Relaxed surfaces of NiCuSb2 (P-3m1)

Miller indices refer to the conventional cell with roughly a = 4.0 Å, c = 5.2 Å. A slab's termination, or an adsorbate's site, needn't be the most stable one. Unless it was free, the lattice is the bulk crystal's, which may come from another functional.

A (10-10) slab with CO added as an adsorbate (CCu6Ni6OSb12), relaxed in r2SCAN with the first 14 atoms held:
26
Lattice="4.0639 5.1086 0 -4.0639 5.1086 0 0 0 23.6651" pbc="T T F"
Sb 0 3.867 6.064
Sb 0 8.975 6.064
Cu -2.032 7.579 7.142
Cu 2.032 7.579 7.142
Ni -2.032 4.948 7.226
Ni 2.032 4.948 7.226
Sb 0 1.108 8.067
Sb 0 6.217 8.067
Sb -2.032 3.896 9.538
Sb 2.032 3.896 9.538
Ni 0 0 10.583
Cu 0 2.554 10.583
Ni 0 5.109 10.583
Cu 0 7.663 10.583
Sb 2.032 6.317 11.587
Sb -2.032 6.284 11.709
Sb 0.038 4.012 13.041
Sb -0.038 9.121 13.041
Cu -2.032 2.636 13.857
Ni 2.031 5.278 13.942
Cu 2.032 2.582 14.038
Ni -2.032 5.135 14.239
Sb -0.086 1.343 15.14
Sb 0.085 6.453 15.14
C -2.029 4.456 15.869
O -2.024 4.066 16.95

A (10-10) slab with CO added as an adsorbate (CCu6Ni6OSb12), relaxed in r2SCAN with the first 14 atoms held:
26
Lattice="4.0639 5.1086 0 -4.0639 5.1086 0 0 0 23.6651" pbc="T T F"
Sb 0 3.867 6.064
Sb 0 8.975 6.064
Cu -2.032 7.579 7.142
Cu 2.032 7.579 7.142
Ni -2.032 4.948 7.226
Ni 2.032 4.948 7.226
Sb 0 1.108 8.067
Sb 0 6.217 8.067
Sb -2.032 3.896 9.538
Sb 2.032 3.896 9.538
Ni 0 0 10.583
Cu 0 2.554 10.583
Ni 0 5.109 10.583
Cu 0 7.663 10.583
Sb -2.032 6.31 11.633
Sb 2.032 6.322 11.597
Sb 0.002 3.999 13.089
Sb -0.001 9.107 13.088
Ni 2.032 5.296 13.893
Cu -2.032 2.663 14.039
Ni -2.032 5.376 13.955
Cu 2.032 2.845 14.634
Sb -0.037 1.19 15.115
Sb 0.035 6.297 15.117
C 2.032 3.453 16.409
O 2.033 3.753 17.506
